Relaxed point defects in TaCa2Cu3O6 (C2/m)

Each is one defect in a periodic cell, named by the atoms that it adds and removes. Nearby atoms may have rearranged, and its site needn't be the most stable one. Unless it was free, the lattice is the bulk crystal's, which may come from another functional.

Ca in place of one O atom (Ca11Cu15O29Ta5, charge +1, atomic moments summing to 0.7 μB), loosely relaxed in r2SCAN:
60
Lattice="7.8501 0 -5.7211 0 10.1787 0 6.7907 5.0893 5.7238" pbc="T T T"
Ca 7.851 3.41 -5.702
O 6.575 5.136 -4.753
O 6.93 1.488 -4.73
O 7.242 8.769 -4.465
Cu 10.092 10.781 -3.412
Cu 6.841 1.554 -2.922
Cu 9.911 3.483 -2.903
Cu 4.17 3.678 -2.862
Cu 6.725 5.184 -2.931
Cu 9.958 6.129 -2.853
Cu 4.112 6.748 -2.91
Cu 5.899 8.421 -2.816
Ca 8.7 8.603 -2.583
O 12.586 8.694 -1.152
O 9.675 3.611 -1.097
O 3.869 3.715 -1.082
O 7.108 5.066 -1.14
O 3.746 6.584 -1.078
O 9.508 6.694 -1.114
O 6.935 8.771 -1.087
O 9.928 9.973 -1.109
O 4.202 10.171 -1.133
O 6.703 11.701 -1.12
O 12.485 11.686 -1.125
O 12.922 4.967 -1.04
Ca 3.013 1.777 -0.208
Ta 8.773 5.075 -0.063
Ca 5.892 6.799 -0.12
Ca 11.672 6.819 -0.125
Ta 5.9 10.205 -0.08
Ta 11.651 10.153 -0.136
Ca 8.784 11.846 -0.126
Ca 5.9 3.421 0.05
Ta 2.954 5.133 -0.016
Ta 14.534 5.092 -0.007
Ca 3.004 8.486 -0.039
Ca 11.665 13.508 0.14
Ca 8.791 8.485 0.546
O 5.09 8.7 0.949
O 2.132 3.611 1.001
O 8.006 3.62 1.05
O 10.474 5.164 0.962
O 10.767 11.537 0.97
O 5.026 11.662 0.974
O 4.648 5.151 1.066
O 7.884 6.466 1.089
O 2.073 6.594 1.069
O 10.996 8.662 1.056
O 7.522 10.299 1.096
Cu 4.875 8.761 2.76
Cu 4.691 11.636 2.77
Cu 10.776 15.113 2.769
Cu 4.796 5.062 2.869
Cu 7.766 6.39 2.91
Cu 7.731 10.29 2.893
Cu 7.916 13.855 2.889
O 7.675 6.512 4.741
O 8.024 10.2 4.674
O 7.705 13.868 4.725
Ca 6.771 11.89 5.662

Ca in place of one Cu atom (Ca11Cu14O30Ta5, charge +1), loosely relaxed in r2SCAN:
60
Lattice="7.8501 0 -5.7211 0 10.1787 0 6.7907 5.0893 5.7238" pbc="T T T"
Ta 7.847 10.175 -5.648
O 7.004 1.531 -4.731
O 6.998 8.668 -4.654
O 6.685 4.977 -4.64
Ca 6.698 2.661 -2.897
Cu 9.776 3.625 -2.906
Cu 6.919 5.443 -2.868
Cu 9.677 6.567 -2.887
Cu 6.873 8.516 -2.855
Cu 3.86 3.636 -2.808
Cu 3.997 6.548 -2.833
Cu 9.877 10.115 -2.819
O 9.59 3.557 -1.103
O 7.034 4.985 -1.08
O 9.577 6.539 -1.079
O 6.722 8.675 -1.058
O 12.524 8.696 -1.092
O 4.168 10.181 -1.117
O 3.84 3.606 -0.994
O 12.956 5.036 -1.03
O 3.796 6.56 -1.035
O 10.039 10.119 -1.001
O 12.573 11.595 -1.019
O 6.682 11.724 -1.013
Ca 11.698 6.741 -0.128
Ta 5.868 10.186 -0.075
Ca 2.931 1.682 0.016
Ta 8.769 5.047 -0.027
Ta 2.929 5.104 0.004
Ca 5.855 6.783 0.03
Ca 8.788 8.438 0.045
Ca 2.928 8.488 -0.003
Ta 11.736 10.134 0.038
Ca 11.717 13.525 -0.015
Ca 8.799 11.83 0.053
Ca 5.828 3.375 0.31
O 2.014 3.613 1.004
O 10.473 5.057 1.004
O 7.932 6.506 1.036
O 2.062 6.56 1.039
O 5.008 8.718 1.016
O 7.552 10.148 1.029
O 7.991 3.591 1.081
O 4.581 5.13 1.124
O 10.946 8.619 1.124
O 1.688 10.174 1.12
O 4.976 11.57 1.082
O 10.904 11.613 1.083
Cu 10.627 5.048 2.821
Cu 7.857 6.447 2.85
Cu 4.801 8.74 2.814
Cu 7.813 10.184 2.815
Cu 4.848 5.095 2.909
Cu 4.827 11.541 2.888
Cu 7.852 13.806 2.894
O 8.071 10.211 4.602
O 7.691 6.474 4.653
O 7.644 13.802 4.693
Ca 6.831 8.452 5.425
Ca 6.803 11.876 5.686

Ca in place of one Ta atom (Ca11Cu15O30Ta4, charge -3), relaxed in r2SCAN:
60
Lattice="7.8501 0 -5.7211 0 10.1787 0 6.7907 5.0893 5.7238" pbc="T T T"
O 6.849 1.765 -4.598
O 6.582 5.091 -4.635
O 6.85 8.419 -4.598
Cu 3.931 0 -2.865
Cu 3.932 3.593 -2.862
Cu 9.84 3.653 -2.871
Cu 9.832 6.528 -2.872
Cu 3.928 6.588 -2.862
Cu 9.993 10.191 -2.85
Cu 6.762 1.655 -2.838
Cu 6.815 5.095 -2.837
Cu 6.763 8.525 -2.837
O 3.846 3.618 -1.052
O 9.597 3.62 -1.074
O 12.614 5.089 -1.105
O 3.845 6.567 -1.052
O 9.595 6.563 -1.074
O 4.226 10.18 -1.08
O 7.047 5.092 -1.036
O 6.703 8.695 -1.026
O 12.521 8.737 -1.047
O 9.997 10.183 -1.03
O 12.521 11.624 -1.047
O 6.703 11.665 -1.026
Ca 8.786 8.478 -0.054
Ca 8.783 11.884 -0.052
Ca 0.004 0.002 -0.001
Ca 2.928 1.694 -0.014
Ca 0.004 3.384 -0.004
Ta 2.944 5.093 -0.044
Ta 8.781 5.09 -0.011
Ca 11.72 6.784 0.009
Ca 2.927 8.491 -0.011
Ta 5.866 10.18 0.008
Ta 11.703 10.18 0.043
Ca 11.72 13.575 0.012
Ca 5.864 3.389 0.051
Ca 5.86 6.794 0.053
O 2.127 3.648 1.044
O 7.945 3.606 1.024
O 4.649 5.09 1.032
O 2.126 6.536 1.044
O 7.945 6.576 1.023
O 7.6 10.18 1.034
O 10.422 5.092 1.075
O 5.051 8.709 1.072
O 10.801 8.706 1.052
O 2.032 10.184 1.107
O 5.051 11.652 1.071
O 10.802 11.653 1.052
Cu 7.885 6.744 2.835
Cu 7.832 10.179 2.835
Cu 7.887 13.617 2.836
Cu 4.651 5.085 2.853
Cu 4.811 8.745 2.869
Cu 4.81 11.62 2.869
O 7.798 6.852 4.596
O 8.066 10.181 4.633
O 7.799 13.508 4.596
Ca 6.792 11.888 5.721

Ca in place of one Ta atom (Ca11Cu15O30Ta4, charge -2, atomic moments summing to 1 μB), relaxed in r2SCAN:
60
Lattice="7.8501 0 -5.7211 0 10.1787 0 6.7907 5.0893 5.7238" pbc="T T T"
O 6.85 1.763 -4.59
O 6.586 5.093 -4.635
O 6.85 8.422 -4.591
Cu 3.932 0 -2.864
Cu 3.933 3.603 -2.865
Cu 9.858 3.662 -2.868
Cu 9.848 6.52 -2.871
Cu 3.928 6.581 -2.861
Cu 6.764 1.64 -2.835
Cu 6.826 5.095 -2.84
Cu 6.764 8.531 -2.835
Cu 10.008 10.205 -2.849
O 3.844 3.623 -1.058
O 9.603 3.62 -1.076
O 12.614 5.084 -1.116
O 3.846 6.564 -1.053
O 9.602 6.562 -1.077
O 4.226 10.179 -1.081
O 12.517 11.624 -1.052
O 7.051 5.092 -1.041
O 6.701 8.698 -1.025
O 12.518 8.735 -1.05
O 9.999 10.183 -1.031
O 6.705 11.663 -1.024
Ca 0.004 0.002 -0.002
Ca 2.928 1.697 -0.022
Ca 0.004 3.381 -0.001
Ca 5.864 3.388 0.044
Ta 2.94 5.093 -0.048
Ta 8.783 5.09 -0.012
Ca 5.863 6.795 0.05
Ca 11.724 6.781 0.016
Ca 2.924 8.493 -0.019
Ca 8.783 8.478 -0.05
Ta 5.863 10.182 0.01
Ta 11.707 10.18 0.046
Ca 8.783 11.885 -0.045
Ca 11.72 13.574 0.02
O 2.13 3.649 1.049
O 7.942 3.608 1.023
O 4.647 5.09 1.032
O 2.128 6.538 1.047
O 7.947 6.573 1.023
O 7.595 10.181 1.04
O 10.422 5.092 1.077
O 5.044 8.71 1.075
O 10.802 8.709 1.051
O 2.034 10.189 1.116
O 5.045 11.653 1.073
O 10.804 11.65 1.056
Cu 4.638 5.07 2.849
Cu 7.886 6.737 2.833
Cu 7.819 10.176 2.84
Cu 7.887 13.629 2.833
Cu 4.796 8.754 2.868
Cu 4.791 11.611 2.866
O 7.798 6.849 4.589
O 8.061 10.179 4.634
O 7.797 13.508 4.588
Ca 6.792 11.89 5.719

Cu in place of one O atom (Ca10Cu16O29Ta5, charge +1), loosely relaxed in r2SCAN:
60
Lattice="7.8501 0 -5.7211 0 10.1787 0 6.7907 5.0893 5.7238" pbc="T T T"
Ca 7.851 3.391 -5.63
O 6.991 1.378 -4.739
O 6.626 5.116 -4.651
O 6.992 8.717 -4.701
Cu 8.763 9.269 -3.797
Cu 6.901 1.324 -2.914
Cu 6.836 5.189 -2.855
Cu 9.698 6.674 -2.901
Cu 6.605 8.627 -2.883
Cu 10.498 10.271 -2.871
Cu 3.905 0.016 -2.832
Cu 9.81 3.585 -2.819
Cu 4.037 6.555 -2.827
O 3.723 3.54 -1.063
O 7.097 5.142 -1.061
O 12.783 5.056 -1.131
O 9.621 6.561 -1.079
O 6.63 8.654 -1.068
O 6.747 11.587 -1.101
O 12.55 11.663 -1.071
O 9.614 3.606 -1.017
O 3.809 6.538 -1.031
O 12.581 8.693 -1.024
O 4.124 10.201 -1.022
O 10.025 10.235 -0.997
Ca 5.879 3.378 -0.146
Ca 8.776 8.499 -0.083
Ta 2.926 5.054 -0.032
Ta 8.775 5.101 0.005
Ca 11.65 6.813 0.038
Ca 2.992 8.432 -0.02
Ta 5.867 10.168 -0.011
Ta 11.697 10.175 0.005
Ca 11.651 13.528 0.048
Ca 2.972 1.703 0.133
Ca 5.872 6.768 0.093
Ca 8.78 11.869 0.068
O 4.645 5.01 1
O 2.075 6.529 1.02
O 5.089 11.685 1.038
O 2.092 3.625 1.095
O 7.891 3.64 1.051
O 10.469 5.093 1.082
O 7.983 6.588 1.088
O 5.025 8.708 1.066
O 10.849 8.696 1.052
O 7.548 10.136 1.052
O 10.896 11.656 1.094
Cu 4.84 4.978 2.784
Cu 4.833 11.645 2.839
Cu 7.902 6.516 2.907
Cu 10.645 8.66 2.852
Cu 4.809 8.794 2.875
Cu 7.781 10.089 2.852
Cu 7.736 13.931 2.863
O 7.727 6.538 4.741
O 8.013 10.126 4.651
O 7.677 13.819 4.697
Ta 6.626 5.118 5.457
Ca 6.791 11.848 5.682

Cu in place of one O atom (Ca10Cu16O29Ta5, charge +3), loosely relaxed in r2SCAN:
60
Lattice="7.8501 0 -5.7211 0 10.1787 0 6.7907 5.0893 5.7238" pbc="T T T"
O 7.033 1.428 -4.702
O 6.644 5.144 -4.721
O 7.091 8.656 -4.685
Cu 4.048 0.174 -2.852
Cu 6.805 1.353 -2.899
Cu 9.793 3.717 -2.86
Cu 6.917 5.235 -2.915
Cu 4.071 6.482 -2.881
Cu 9.842 6.531 -2.926
Cu 6.984 8.685 -2.883
Cu 9.732 10.159 -2.886
Cu 11.182 12.069 -2.459
O 12.617 11.637 -1.268
O 3.814 3.539 -1.08
O 12.988 4.996 -1.091
O 7.186 5.178 -1.115
O 3.904 6.532 -1.068
O 9.732 6.504 -1.118
O 12.58 8.735 -1.132
O 9.998 10.205 -1.074
O 6.748 11.621 -1.069
O 9.694 3.578 -1.04
O 6.888 8.636 -1.047
O 4.182 10.341 -1.002
Ta 5.914 10.039 -0.254
Ca 5.959 3.467 -0.25
Ta 3.012 5.076 -0.052
Ca 11.814 6.749 -0.108
Ca 0.086 6.779 -0.062
Ca 8.975 8.36 -0.117
Ca 2.955 8.46 -0.055
Ca 2.822 1.747 0
Ca 0.014 3.388 -0.01
Ta 8.861 5.097 0.012
Ta 11.756 10.135 -0.002
Ca 5.922 6.728 0.131
Ca 8.801 11.909 0.082
Ca 11.782 13.572 0.111
O 7.924 3.657 0.994
O 4.698 4.964 1.023
O 2.161 6.551 0.991
O 8.059 6.597 1.04
O 10.947 8.676 1.012
O 5.074 8.76 0.967
O 1.737 10.144 1.028
O 10.92 11.627 1.015
O 2.091 3.652 1.063
O 10.545 5.119 1.076
O 6.831 10.817 1.331
Cu 4.902 4.874 2.829
Cu 7.884 6.595 2.849
Cu 10.743 8.621 2.827
Cu 4.908 8.738 2.782
Cu 5.624 11.376 2.757
Cu 7.714 13.801 2.8
Cu 7.714 10.234 2.859
O 7.647 6.565 4.648
O 8.129 10.091 4.608
O 7.691 13.782 4.615
Ta 6.822 15.233 5.671

Cu in place of one O atom (Ca10Cu16O29Ta5, charge -1), loosely relaxed in r2SCAN:
60
Lattice="7.8501 0 -5.7211 0 10.1787 0 6.7907 5.0893 5.7238" pbc="T T T"
Ca 7.867 6.793 -5.683
O 6.986 1.483 -4.728
O 6.65 4.999 -4.656
O 7.028 8.736 -4.664
Cu 6.727 1.426 -2.909
Cu 6.92 5.097 -2.876
Cu 9.71 6.534 -2.898
Cu 6.949 8.691 -2.859
Cu 9.837 10.207 -2.904
Cu 3.996 0.298 -2.786
Cu 10.014 3.541 -2.844
O 12.565 8.807 -1.209
O 3.693 3.555 -1.081
O 7.133 5.148 -1.077
O 12.973 5.05 -1.135
O 9.655 6.509 -1.086
O 3.8 6.583 -1.075
O 6.79 8.608 -1.053
O 10.028 10.168 -1.101
O 6.661 11.602 -1.066
O 9.638 3.634 -1.011
O 4.196 10.358 -0.942
O 12.606 11.679 -0.85
Ca 5.862 3.443 -0.259
Ca 11.771 6.788 -0.178
Ca 2.927 8.506 -0.087
Ca 8.776 11.861 -0.054
Ta 2.942 5.101 -0.003
Ta 8.821 5.072 0.044
Ca 8.867 8.422 -0.034
Ta 5.908 10.042 0.018
Ta 11.752 10.156 -0.014
Ca 5.861 6.734 0.062
Ca 11.724 13.582 0.076
Ca 2.9 1.744 0.231
O 7.888 3.596 0.996
O 1.968 3.725 1.026
O 4.616 5.041 0.989
O 2.11 6.607 1.031
O 4.999 8.628 0.976
O 10.931 8.627 1.026
O 1.685 10.129 1.031
O 7.702 10.086 0.972
O 10.792 11.603 1.048
O 10.499 5.166 1.125
O 7.974 6.568 1.074
Cu 5.72 11.851 2.024
Cu 4.776 3.906 2.656
Cu 4.929 9.62 2.717
Cu 10.682 8.549 2.831
Cu 7.704 10.303 2.797
Cu 10.677 11.592 2.848
Cu 7.45 13.623 2.776
Cu 7.967 6.587 2.886
Cu 3.798 11.936 3.192
O 8.018 10.257 4.593
O 7.617 13.773 4.612
O 7.723 6.575 4.683
Ta 6.744 5.083 5.613
Ca 6.788 8.502 5.594

Cu in place of one O atom (Ca10Cu16O29Ta5, charge -3), loosely relaxed in r2SCAN:
60
Lattice="7.8501 0 -5.7211 0 10.1787 0 6.7907 5.0893 5.7238" pbc="T T T"
O 7.035 1.496 -4.704
O 6.667 5.014 -4.691
O 7.062 8.706 -4.712
Cu 6.801 1.426 -2.867
Cu 3.951 3.422 -2.876
Cu 6.953 5.086 -2.901
Cu 9.734 6.525 -2.935
Cu 6.95 8.68 -2.901
Cu 9.824 10.215 -2.878
Cu 4.055 0.273 -2.766
Cu 9.984 3.57 -2.846
Cu 11.523 11.934 -2.488
O 12.542 8.787 -1.216
O 3.763 3.523 -1.06
O 7.17 5.125 -1.092
O 12.983 5.057 -1.125
O 9.729 6.509 -1.12
O 3.805 6.6 -1.069
O 6.725 8.614 -1.102
O 9.662 3.61 -0.993
O 9.971 10.182 -1.034
O 6.702 11.594 -1.013
O 4.242 10.328 -0.921
O 12.563 11.706 -0.822
Ca 5.92 3.445 -0.146
Ca 11.804 6.796 -0.138
Ca 8.864 8.402 -0.139
Ca 2.962 8.517 -0.056
Ta 2.93 5.081 -0.044
Ca 5.881 6.724 0.018
Ta 11.735 10.153 -0.05
Ta 8.858 5.07 0.058
Ta 5.963 10.042 0.146
Ca 8.755 11.858 0.105
Ca 11.74 13.591 0.095
Ca 2.917 1.718 0.267
O 1.952 3.732 1.007
O 4.601 5.07 0.979
O 2.074 6.595 0.981
O 8.003 6.597 1.045
O 5.057 8.555 1.016
O 10.933 8.633 1.036
O 7.727 9.937 0.983
O 1.669 10.098 1.034
O 8.02 3.708 1.069
O 10.559 5.199 1.129
O 10.812 11.604 1.079
Cu 5.491 11.873 1.985
Cu 4.745 3.919 2.684
Cu 4.673 9.703 2.658
Cu 7.406 10.688 2.789
Cu 7.188 13.241 2.778
Cu 8 6.598 2.864
Cu 10.691 11.606 2.865
O 8.085 10.198 4.508
O 7.716 13.865 4.569
O 7.738 6.601 4.664
Ta 6.796 5.074 5.586
Ca 6.797 8.512 5.563
Ca 6.834 11.904 5.572

Cu in place of one O atom (Ca10Cu16O29Ta5, charge +2, atomic moments summing to 0.7 μB), loosely relaxed in r2SCAN:
60
Lattice="7.8501 0 -5.7211 0 10.1787 0 6.7907 5.0893 5.7238" pbc="T T T"
Ca 7.822 3.385 -5.601
O 6.945 1.398 -4.689
O 6.627 5.168 -4.678
O 7.108 8.638 -4.695
Cu 4.007 0.237 -2.853
Cu 6.687 1.328 -2.886
Cu 6.893 5.308 -2.887
Cu 9.644 6.576 -2.919
Cu 7.014 8.524 -2.905
Cu 9.84 10.206 -2.883
Cu 9.99 3.606 -2.804
Cu 3.951 6.466 -2.796
O 3.75 3.571 -1.088
O 12.948 4.975 -1.072
O 7.121 5.214 -1.081
O 9.62 6.588 -1.099
O 6.798 8.514 -1.102
O 12.618 8.808 -1.099
O 10.014 10.186 -1.071
O 9.719 3.653 -1.006
O 3.846 6.549 -0.982
O 4.166 10.276 -1.022
O 6.668 11.641 -1.046
O 12.467 11.747 -1.01
Ta 5.938 9.983 -0.299
Ca 5.894 3.493 -0.241
Ca 11.756 6.8 -0.184
Ca 2.852 1.727 0.007
Ta 2.933 5.07 -0.007
Ta 8.821 5.134 -0.004
Ca 2.912 8.466 0.003
Ca 8.877 8.465 0.039
Ta 11.723 10.213 0.004
Ca 8.817 11.909 -0.044
Ca 5.869 6.727 0.202
Ca 11.722 13.584 0.251
O 7.9 3.629 0.967
O 2.048 6.54 1.004
O 10.93 8.668 1.018
O 5.058 8.817 0.998
O 1.701 10.169 1.039
O 2.105 3.612 1.104
O 4.635 4.973 1.06
O 10.487 5.208 1.082
O 7.997 6.587 1.096
O 7.466 10.232 1.056
O 10.8 11.605 1.118
Cu 6.205 11.514 2.03
Cu 10.679 8.624 2.819
Cu 4.931 8.989 2.813
Cu 7.617 13.699 2.762
Cu 4.843 4.704 2.857
Cu 7.863 6.64 2.898
Cu 7.864 9.943 2.851
Cu 4.272 12.356 2.974
O 8.049 10.059 4.649
O 7.668 13.809 4.582
O 7.619 6.594 4.692
Ca 6.791 11.861 5.55
Ta 6.794 15.237 5.688

Cu in place of one O atom (Ca10Cu16O29Ta5, charge -2, atomic moments summing to 0.8 μB), loosely relaxed in r2SCAN:
60
Lattice="7.8501 0 -5.7211 0 10.1787 0 6.7907 5.0893 5.7238" pbc="T T T"
O 7.016 1.498 -4.717
O 6.648 5.002 -4.667
O 7.034 8.735 -4.664
Cu 6.77 1.448 -2.896
Cu 10.028 3.541 -2.852
Cu 6.918 5.087 -2.883
Cu 9.723 6.571 -2.9
Cu 6.977 8.712 -2.857
Cu 9.865 10.193 -2.894
Cu 3.999 0.317 -2.777
Cu 11.616 11.917 -2.525
O 12.556 8.787 -1.221
O 3.718 3.545 -1.059
O 12.974 5.048 -1.119
O 7.151 5.132 -1.084
O 9.677 6.536 -1.087
O 3.785 6.583 -1.095
O 6.789 8.625 -1.055
O 9.991 10.125 -1.058
O 6.666 11.6 -1.057
O 9.672 3.651 -1.018
O 4.197 10.363 -0.931
O 12.599 11.691 -0.837
Ca 5.89 3.44 -0.197
Ca 11.788 6.791 -0.16
Ca 2.927 8.507 -0.093
Ta 11.743 10.149 -0.052
Ca 8.781 11.862 -0.053
Ta 2.941 5.1 -0.011
Ca 5.867 6.732 0.006
Ca 0.018 6.805 0.015
Ca 8.864 8.42 -0.014
Ta 8.84 5.073 0.052
Ta 5.899 10.047 0.056
Ca 11.733 13.587 0.082
Ca 2.901 1.732 0.288
O 7.99 3.622 1.006
O 1.959 3.735 1.017
O 4.606 5.072 0.98
O 2.106 6.61 1.022
O 5.009 8.576 0.956
O 10.947 8.634 1.045
O 1.676 10.093 1.03
O 7.689 10.081 0.981
O 10.792 11.602 1.039
O 10.525 5.193 1.128
O 7.964 6.569 1.068
Cu 5.658 11.833 2.005
Cu 4.805 3.889 2.643
Cu 4.763 9.665 2.658
Cu 7.657 10.353 2.801
Cu 10.66 11.592 2.83
Cu 7.285 13.479 2.752
Cu 7.972 6.584 2.883
Cu 10.723 8.541 2.853
O 8.012 10.256 4.59
O 7.639 13.795 4.599
O 7.736 6.583 4.681
Ta 6.769 5.076 5.605
Ca 6.787 8.502 5.585

Cu in place of one O atom (Ca10Cu16O29Ta5, charge -4, atomic moments summing to 0.7 μB), loosely relaxed in r2SCAN:
60
Lattice="7.8501 0 -5.7211 0 10.1787 0 6.7907 5.0893 5.7238" pbc="T T T"
O 7.057 1.504 -4.714
O 6.684 4.994 -4.702
O 7.073 8.712 -4.706
Cu 6.872 1.397 -2.869
Cu 6.992 5.086 -2.92
Cu 9.744 6.507 -2.933
Cu 6.924 8.731 -2.888
Cu 9.832 10.242 -2.881
Cu 4.077 0.203 -2.766
Cu 9.999 3.55 -2.848
Cu 11.541 11.931 -2.443
O 12.535 8.759 -1.193
O 3.758 3.529 -1.073
O 7.187 5.132 -1.108
O 12.975 5.07 -1.106
O 9.744 6.505 -1.118
O 3.795 6.609 -1.067
O 6.708 8.636 -1.094
O 9.663 3.606 -0.989
O 9.976 10.18 -1.035
O 6.741 11.601 -1.03
O 4.23 10.295 -0.931
O 12.553 11.728 -0.762
Ca 5.918 3.42 -0.188
Ca 8.836 8.41 -0.175
Ca 11.801 6.798 -0.103
Ta 11.736 10.149 -0.056
Ta 2.928 5.078 -0.049
Ca 5.879 6.75 -0.008
Ca 2.974 8.521 -0.045
Ta 8.852 5.065 0.056
Ca 8.75 11.851 0.111
Ca 11.741 13.599 0.12
Ta 5.948 10.097 0.241
Ca 2.958 1.705 0.258
O 1.957 3.722 1.001
O 4.611 5.075 0.958
O 2.062 6.587 0.981
O 8.002 6.6 1.036
O 5.027 8.532 1.025
O 10.917 8.639 1.034
O 7.762 9.946 0.982
O 1.674 10.107 1.031
O 8.019 3.709 1.074
O 10.555 5.194 1.13
O 10.8 11.593 1.09
Cu 5.428 11.908 1.929
Cu 4.729 3.934 2.683
Cu 4.732 9.711 2.688
Cu 10.717 8.532 2.839
Cu 7.23 10.658 2.81
Cu 7.159 13.226 2.775
Cu 8.002 6.598 2.855
Cu 10.684 11.616 2.87
O 8.111 10.19 4.49
O 7.718 13.866 4.566
O 7.748 6.597 4.652
Ca 6.809 8.51 5.538
Ca 6.84 11.905 5.538
Ta 6.804 5.072 5.584

Cu in place of one Ca atom (Ca9Cu16O30Ta5, charge -1), loosely relaxed in r2SCAN:
60
Lattice="7.8501 0 -5.7211 0 10.1787 0 6.7907 5.0893 5.7238" pbc="T T T"
Ta 7.814 10.157 -5.673
O 7.017 8.605 -4.678
O 6.927 1.265 -4.566
O 6.497 5.245 -4.537
Cu 3.945 3.594 -2.868
Cu 9.769 6.542 -2.852
Cu 6.828 8.653 -2.87
Cu 9.82 10.204 -2.86
Cu 3.961 0.033 -2.841
Cu 6.764 1.408 -2.793
Cu 9.884 3.618 -2.778
Cu 6.864 5.196 -2.788
Cu 3.914 6.574 -2.847
O 3.795 3.61 -1.058
O 12.944 5.057 -1.069
O 6.682 8.735 -1.059
O 10.015 10.196 -1.053
O 12.545 11.659 -1.053
O 9.635 3.625 -0.989
O 7.12 5.097 -1.005
O 3.779 6.57 -1.035
O 9.664 6.565 -1.037
O 12.638 8.756 -1.028
O 4.131 10.198 -1.035
O 6.686 11.697 -0.993
Ca 2.839 1.744 0.016
Ca 5.862 3.409 0.048
Ta 2.924 5.05 0.03
Ca 5.86 6.809 -0.008
Ca 11.811 6.833 -0.009
Ca 2.913 8.462 0.015
Ca 8.799 8.5 -0.037
Ta 5.827 10.196 0.01
Ca 8.779 11.885 0.013
Ca 11.722 13.562 0.044
Ta 8.817 5.114 0.052
Ta 11.754 10.193 0.053
O 4.674 5.131 1.046
O 10.861 8.686 1.04
O 7.957 3.642 1.1
O 10.52 5.133 1.084
O 2.068 6.548 1.054
O 7.954 6.609 1.064
O 5.002 8.715 1.062
O 1.699 10.176 1.059
O 7.542 10.176 1.054
O 4.968 11.662 1.059
O 10.811 11.673 1.06
O 2.28 3.642 1.168
Cu 7.813 10.116 2.846
Cu 4.863 5.06 2.852
Cu 7.741 6.589 2.867
Cu 4.909 8.744 2.876
Cu 4.791 11.665 2.861
Cu 7.795 13.808 2.909
Cu 6.86 8.425 4.492
O 7.564 6.562 4.682
O 8.035 10.085 4.657
O 7.637 13.745 4.711
Ca 6.793 11.774 5.71

Cu in place of one Ta atom (Ca10Cu16O30Ta4, charge -4), relaxed in r2SCAN:
60
Lattice="7.8501 0 -5.7211 0 10.1787 0 6.7907 5.0893 5.7238" pbc="T T T"
Ca 7.853 6.86 -5.716
O 6.882 1.716 -4.58
O 6.607 5.094 -4.643
O 6.917 8.529 -4.604
Cu 3.927 0 -2.863
Cu 3.929 3.568 -2.863
Cu 9.856 3.651 -2.861
Cu 9.844 6.532 -2.859
Cu 3.931 6.617 -2.864
Cu 6.772 1.648 -2.827
Cu 6.83 5.089 -2.845
Cu 6.798 8.571 -2.844
Cu 9.945 10.178 -2.827
O 3.808 3.598 -1.055
O 9.624 3.622 -1.06
O 12.689 5.104 -1.142
O 3.816 6.572 -1.056
O 9.612 6.571 -1.058
O 12.53 8.742 -1.054
O 4.211 10.177 -1.074
O 12.532 11.631 -1.052
O 7.055 5.089 -1.046
O 6.717 8.705 -1.021
O 10 10.181 -1.003
O 6.714 11.662 -1.01
Ca 2.847 1.653 -0.005
Ca 5.846 3.383 0.024
Ta 2.926 5.089 -0.049
Ta 8.788 5.094 -0.009
Cu 14.638 5.091 0.004
Ca 5.852 6.797 0.016
Ca 11.792 6.756 0.002
Ca 2.855 8.517 -0.003
Ca 8.796 8.476 -0.019
Ta 5.859 10.18 0.009
Ta 11.722 10.184 0.046
Ca 8.8 11.889 -0.025
Ca 11.8 13.619 -0.001
O 2.117 3.641 1.049
O 7.933 3.61 1.008
O 4.648 5.093 1
O 7.931 6.568 1.021
O 7.592 10.183 1.047
O 10.437 5.094 1.071
O 2.118 6.53 1.052
O 5.037 8.701 1.056
O 10.832 8.701 1.053
O 1.961 10.17 1.139
O 5.024 11.651 1.058
O 10.839 11.675 1.052
Cu 4.706 5.102 2.823
Cu 7.848 6.7 2.845
Cu 7.812 10.179 2.846
Cu 7.875 13.624 2.825
Cu 4.809 8.736 2.858
Cu 4.796 11.625 2.859
O 7.726 6.74 4.605
O 8.04 10.177 4.644
O 7.767 13.55 4.577
Ca 6.793 8.412 5.717

Cu in place of one Ta atom (Ca10Cu16O30Ta4, charge -3, atomic moments summing to 1 μB), relaxed in r2SCAN:
60
Lattice="7.8501 0 -5.7211 0 10.1787 0 6.7907 5.0893 5.7238" pbc="T T T"
O 7.009 8.702 -4.688
O 6.884 1.675 -4.601
O 6.615 5.102 -4.648
Cu 3.949 3.601 -2.858
Cu 9.808 3.639 -2.867
Cu 6.837 5.08 -2.85
Cu 9.797 6.539 -2.855
Cu 6.917 8.783 -2.901
Cu 3.933 10.179 -2.864
Cu 6.799 1.56 -2.843
Cu 9.892 10.166 -2.818
O 3.788 3.585 -1.055
O 9.621 3.631 -1.058
O 7.06 5.09 -1.052
O 12.693 5.113 -1.144
O 3.796 6.559 -1.061
O 6.735 8.722 -1.068
O 12.539 8.75 -1.061
O 4.206 10.174 -1.073
O 9.587 6.578 -1.049
O 10.003 10.18 -0.999
O 12.546 11.649 -1.046
O 6.721 11.665 -1.02
Cu 0.004 0.001 -0.003
Ca 2.852 1.64 0.005
Ca 5.844 3.379 0.019
Ta 2.921 5.08 -0.033
Ta 8.782 5.093 0.006
Ca 5.853 6.796 -0.014
Ca 11.769 6.767 -0.01
Ca 0.01 6.871 0.002
Ca 2.879 8.505 0.009
Ca 8.795 8.477 0.012
Ta 5.865 10.18 -0.008
Ta 11.726 10.192 0.032
Ca 8.804 11.894 -0.019
Ca 11.795 13.631 -0.007
O 2.1 3.623 1.044
O 7.927 3.608 1.02
O 4.644 5.093 0.998
O 5.061 8.695 1.047
O 10.443 5.097 1.07
O 2.107 6.523 1.059
O 7.913 6.551 1.065
O 10.851 8.713 1.059
O 1.954 10.158 1.143
O 7.588 10.182 1.051
O 5.026 11.641 1.056
O 10.86 11.687 1.054
Cu 4.752 5.104 2.818
Cu 7.811 10.191 2.849
Cu 7.851 13.713 2.843
Cu 7.73 6.489 2.898
Cu 4.848 8.734 2.853
Cu 4.836 11.632 2.864
Cu 10.698 11.671 2.857
O 8.033 10.17 4.646
O 7.766 13.596 4.601
O 7.639 6.57 4.685
Ca 6.787 8.4 5.716
